Relaxed crystal structures

SrCe4O9 (I-4), relaxed in r2SCAN:
{"group": "I-4", "cell": {"a": 8.624, "c": 5.585}, "sites": [["Sr", "2a", 0, 0, 0], ["Ce", "8g", 0.1123, 0.2882, 0.4729], ["O", "2c", 0, 0.5, 0.25], ["O", "8g", 0.0928, 0.8001, 0.2759], ["O", "8g", 0.0946, 0.7525, 0.7503]]}

SrTh4O9 (I-4), relaxed in r2SCAN:
{"group": "I-4", "cell": {"a": 8.855, "c": 5.729}, "sites": [["Sr", "2a", 0, 0, 0], ["Th", "8g", 0.1128, 0.2865, 0.473], ["O", "2c", 0, 0.5, 0.25], ["O", "8g", 0.0942, 0.8016, 0.267], ["O", "8g", 0.0947, 0.7556, 0.7411]]}

SrHf4O9 (I-4), relaxed in r2SCAN:
{"group": "I-4", "cell": {"a": 8.081, "c": 5.241}, "sites": [["Sr", "2a", 0, 0, 0], ["Hf", "8g", 0.1215, 0.2862, 0.4612], ["O", "2c", 0, 0.5, 0.25], ["O", "8g", 0.0954, 0.796, 0.284], ["O", "8g", 0.0944, 0.7446, 0.7472]]}

SrLu4O7 (Cm), relaxed in r2SCAN:
{"group": "Cm", "cell": {"a": 10.739, "b": 3.245, "c": 9.653, "beta": 105.51}, "sites": [["Sr", "2a", 0.303, 0, 0.191], ["Lu", "2a", 0.6873, 0, 0.8082], ["Lu", "2a", -0.0056, 0, -0.0115], ["Lu", "2a", 0.1031, 0, 0.4111], ["Lu", "2a", 0.8806, 0, 0.579], ["O", "2a", 0.3404, 0, 0.9273], ["O", "2a", 0.6393, 0, 0.0194], ["O", "2a", 0.2591, 0, 0.6341], ["O", "2a", 0.7276, 0, 0.3715], ["O", "2a", 0.0432, 0, 0.7721], ["O", "2a", 0.9754, 0, 0.203], ["O", "2a", 0.4876, 0, 0.4908]]}

Sr2Lu6O11 (C2/m), relaxed in r2SCAN:
{"group": "C2/m", "cell": {"a": 10.933, "b": 3.304, "c": 15.042, "beta": 94.79}, "sites": [["Sr", "4i", 0.134, 0, 0.1826], ["Lu", "4i", 0.3727, 0, 0.0525], ["Lu", "4i", 0.406, 0, 0.3132], ["Lu", "4i", 0.6815, 0, 0.4122], ["O", "2a", 0, 0, 0], ["O", "4i", 0.7455, 0, 0.0788], ["O", "4i", 0.4701, 0, 0.1823], ["O", "4i", 0.7728, 0, 0.2868], ["O", "4i", 0.0478, 0, 0.3584], ["O", "4i", 0.3116, 0, 0.4418]]}
